Relaxed structures: CoB2SnO6

In CoB2SnO6, one Sn atom in 4 was replaced by Sb or Bi. All runs used one cell of 40 atoms, in which the atoms and the lattice relaxed.

CoB2SnO6 (R-3), spin-polarized, relaxed in r2SCAN+rVV10:
{"group": "R-3", "cell": {"a": 4.719, "c": 14.798}, "sites": [["B", "6c", 0, 0, 0.2488], ["Co", "3a", 0, 0, 0], ["O", "18f", 0.0034, 0.2933, 0.2487], ["Sn", "3b", 0, 0, 0.5]]}

Sb substituting for Sn in CoB2SnO6 (R-3), 1 in 4, spin-polarized, relaxed in PBEsol:
{"group": "R-3", "cell": {"a": 9.464, "c": 14.984}, "sites": [["B", "6c", 0, 0, 0.2476], ["B", "18f", 0.004, 0.5052, 0.7475], ["Co", "3a", 0, 0, 0], ["Co", "9e", 0, 0.5, 0], ["O", "18f", 0.0003, 0.1461, 0.2476], ["O", "18f", 0.0026, 0.6437, 0.2462], ["O", "18f", 0.0166, 0.8348, 0.0834], ["O", "18f", 0.018, 0.1947, 0.5926], ["Sb", "3b", 0, 0, 0.5], ["Sn", "9d", 0, 0.5, 0.5]]}

Sb substituting for Sn in CoB2SnO6 (R-3), 1 in 4, spin-polarized, relaxed in r2SCAN+rVV10:
{"group": "R-3", "cell": {"a": 9.462, "c": 14.891}, "sites": [["B", "6c", 0, 0, 0.2479], ["B", "18f", 0.0025, 0.5021, 0.7498], ["Co", "3a", 0, 0, 0], ["Co", "9e", 0, 0.5, 0], ["O", "18f", 0.0011, 0.3561, 0.7526], ["O", "18f", 0.0017, 0.8553, 0.7522], ["O", "18f", 0.0183, 0.832, 0.0842], ["O", "18f", 0.0213, 0.1902, 0.5865], ["Sb", "3b", 0, 0, 0.5], ["Sn", "9d", 0, 0.5, 0.5]]}

Bi substituting for Sn in CoB2SnO6 (R-3), 1 in 4, spin-polarized, relaxed in r2SCAN:
{"group": "R-3", "cell": {"a": 9.494, "c": 15.162}, "sites": [["B", "6c", 0, 0, 0.2463], ["B", "18f", 0.0066, 0.508, 0.7468], ["Bi", "3b", 0, 0, 0.5], ["Co", "3a", 0, 0, 0], ["Co", "9e", 0, 0.5, 0], ["O", "18f", 0.0014, 0.6406, 0.2441], ["O", "18f", 0.0018, 0.8557, 0.7537], ["O", "18f", 0.0142, 0.8335, 0.0839], ["O", "18f", 0.02, 0.1994, 0.5967], ["Sn", "9d", 0, 0.5, 0.5]]}

Bi substituting for Sn in CoB2SnO6 (R-3), 1 in 4, spin-polarized, relaxed in PBEsol:
{"group": "R-3", "cell": {"a": 9.483, "c": 15.105}, "sites": [["B", "6c", 0, 0, 0.2464], ["B", "18f", 0.0065, 0.5078, 0.746], ["Bi", "3b", 0, 0, 0.5], ["Co", "3a", 0, 0, 0], ["Co", "9e", 0, 0.5, 0], ["O", "18f", 0.0005, 0.146, 0.2465], ["O", "18f", 0.0036, 0.6423, 0.2443], ["O", "18f", 0.0146, 0.8354, 0.083], ["O", "18f", 0.0189, 0.1992, 0.5976], ["Sn", "9d", 0, 0.5, 0.5]]}

Bi substituting for Sn in CoB2SnO6 (R-3), 1 in 4, spin-polarized, relaxed in r2SCAN+rVV10:
{"group": "R-3", "cell": {"a": 9.478, "c": 15.071}, "sites": [["B", "6c", 0, 0, 0.2465], ["B", "18f", 0.0065, 0.5078, 0.7467], ["Bi", "3b", 0, 0, 0.5], ["Co", "3a", 0, 0, 0], ["Co", "9e", 0, 0.5, 0], ["O", "18f", 0.0013, 0.8552, 0.7535], ["O", "18f", 0.0016, 0.6412, 0.2443], ["O", "18f", 0.0143, 0.8339, 0.0838], ["O", "18f", 0.02, 0.1993, 0.5967], ["Sn", "9d", 0, 0.5, 0.5]]}
